Relaxed crystal structures

Ag2Ga2Se3S (C2), relaxed in r2SCAN+rVV10:
{"group": "C2", "cell": {"a": 12.194, "b": 6.014, "c": 5.828, "beta": 119.02}, "sites": [["Ag", "4c", 0.1095, 0, 0.8014], ["Ga", "4c", 0.126, 0.5075, 0.3746], ["Se", "2a", 0, 0.7379, 0], ["Se", "4c", 0.2369, 0.238, 0.2601], ["S", "2b", 0, 0.3174, 0.5]]}

Cu2In2Se3S (C2), relaxed in r2SCAN+rVV10:
{"group": "C2", "cell": {"a": 12.817, "b": 5.698, "c": 5.708, "beta": 116.39}, "sites": [["Cu", "4c", 0.118, 0, 0.8514], ["In", "4c", 0.1237, 0.4811, 0.3775], ["Se", "2a", 0, 0.7687, 0], ["Se", "4c", 0.2502, 0.2361, 0.2163], ["S", "2b", 0, 0.2148, 0.5]]}

Ag2Al2Se3S (C2), relaxed in r2SCAN+rVV10:
{"group": "C2", "cell": {"a": 12.163, "b": 5.989, "c": 5.824, "beta": 118.87}, "sites": [["Ag", "4c", 0.1112, 0, 0.8124], ["Al", "4c", 0.1249, 0.5022, 0.3762], ["Se", "2a", 0, 0.7265, 0], ["Se", "4c", 0.239, 0.2373, 0.2682], ["S", "2b", 0, 0.3156, 0.5]]}
